Relaxed surfaces of NdZn2Ge2 (I4/mmm)

Miller indices refer to the conventional cell with roughly a = 4.3 Å, c = 10.5 Å. A slab's termination, or an adsorbate's site, needn't be the most stable one. Unless it was free, the lattice is the bulk crystal's, which may come from another functional.

A (103) slab (12 Ge, 6 Nd and 12 Zn atoms), relaxed in r2SCAN:
30
Lattice="4.1412 0 0 -2.0706 8.3689 0 0 0 30.7831" pbc="T T F"
Ge -0.002 7.685 7.924
Zn 2.07 1.806 8.156
Ge -0.001 3.1 8.517
Nd 2.069 5.429 8.616
Zn -0.001 0.389 9.066
Zn 0 7.172 10.478
Ge -0.003 4.5 10.72
Nd 2.068 2.231 11.352
Ge 2.071 8.179 11.613
Zn 2.068 5.616 11.833
Zn 0 4.028 13.293
Ge -0.002 1.457 13.605
Nd -0.002 7.501 14.046
Ge 2.07 5.101 14.33
Zn 2.069 2.57 14.678
Zn 0.002 1.019 16.105
Ge 2.071 6.858 16.453
Nd 0.002 4.457 16.737
Ge 2.072 2.133 17.178
Zn 0 7.93 17.49
Zn 2.073 6.342 18.95
Ge 2.071 3.78 19.171
Nd 0.002 1.359 19.431
Ge 0.003 7.458 20.063
Zn 0 4.787 20.305
Zn 2.072 3.201 21.717
Nd 2.072 6.53 22.167
Ge 2.072 0.49 22.266
Zn 0.001 1.784 22.627
Ge 0.002 4.273 22.859

A (116) slab (14 Ge, 7 Nd and 14 Zn atoms), relaxed in r2SCAN:
35
Lattice="5.8566 0 0 0 10.4223 0 0 0 25.9526" pbc="T T F"
Ge 0 4.069 7.77
Zn 1.448 6.062 8.374
Zn 4.409 6.062 8.374
Nd 0 0.908 8.539
Ge 0 8.205 8.572
Ge 2.928 1.355 9.171
Zn 1.511 3.489 9.746
Zn 4.345 3.489 9.746
Nd 2.928 8.563 9.869
Ge 2.928 5.53 10.403
Ge 0 9.272 10.891
Zn 1.523 0.928 11.324
Zn 4.334 0.928 11.324
Nd 0 6.043 11.407
Ge 0 2.939 11.842
Ge 2.928 6.766 12.581
Nd 2.928 3.567 12.976
Zn 1.418 8.778 12.976
Zn 4.438 8.778 12.976
Ge 2.928 0.369 13.372
Ge 0 4.195 14.11
Nd 0 1.091 14.546
Zn 1.523 6.206 14.628
Zn 4.334 6.206 14.628
Ge 0 8.285 15.062
Ge 2.928 1.604 15.549
Nd 2.928 8.994 16.084
Zn 1.511 3.645 16.207
Zn 4.345 3.645 16.207
Ge 2.928 5.779 16.782
Nd 0 6.226 17.414
Ge 0 9.351 17.381
Zn 1.448 1.072 17.578
Zn 4.409 1.072 17.578
Ge 0 3.066 18.182

A (114) slab (24 Ge, 12 Nd and 24 Zn atoms), relaxed in r2SCAN:
60
Lattice="8.6212 0 0 -3.9785 11.0168 0 0 0 27.6716" pbc="T T F"
Nd 0.366 0.133 8.142
Ge 0.198 3.113 8.555
Ge -1.829 8.749 8.569
Ge 3.977 4.52 8.726
Ge 2.114 10.124 8.71
Zn 2.65 2.351 8.843
Zn 0.611 8.014 8.839
Zn -0.397 10.888 8.798
Zn 1.568 5.247 8.886
Nd 5.684 2.071 9.812
Nd 3.688 7.528 9.789
Ge 5.612 5.132 10.534
Zn -0.554 4.415 10.618
Zn -1.611 7.276 10.643
Ge 3.634 10.66 10.727
Zn 0.458 1.838 10.805
Zn -2.477 9.875 10.813
Ge 0.876 6.57 10.947
Ge 2.935 1.033 11.065
Nd 2.682 4.075 11.835
Nd 0.679 9.586 11.84
Zn 5.958 3.813 12.725
Zn 4.988 6.381 12.7
Ge 2.546 7.147 12.741
Zn 7.046 0.969 12.806
Ge 4.615 1.665 12.795
Zn 4.007 9.233 12.782
Ge -0.204 3.105 12.924
Ge -2.183 8.491 12.936
Nd -0.352 6.106 13.81
Nd 1.68 0.601 13.861
Ge 1.532 3.601 14.748
Ge -0.467 9.232 14.735
Zn 3.992 2.893 14.946
Ge 5.335 5.042 14.877
Zn 2.904 5.738 14.865
Zn 1.964 8.49 14.89
Ge 3.425 10.576 14.931
Zn 4.962 0.326 14.971
Nd 7.267 2.631 15.837
Nd 5.292 8.138 15.832
Ge -1.607 5.674 16.607
Ge 0.453 0.136 16.724
Zn 0.871 4.869 16.867
Ge 2.337 7.063 16.945
Zn -0.173 7.848 16.858
Zn -1.039 10.447 17.028
Ge 4.338 1.574 17.138
Zn 1.882 2.291 17.053
Nd 4.266 4.636 17.86
Nd 2.283 10.195 17.882
Zn -0.239 1.459 18.785
Zn -1.321 4.356 18.828
Zn -3.261 9.709 18.833
Ge 5.972 2.187 18.946
Zn -2.253 6.835 18.874
Ge 3.858 7.6 18.962
Ge 1.13 3.593 19.116
Ge -0.821 8.975 19.102
Nd 0.962 6.573 19.53
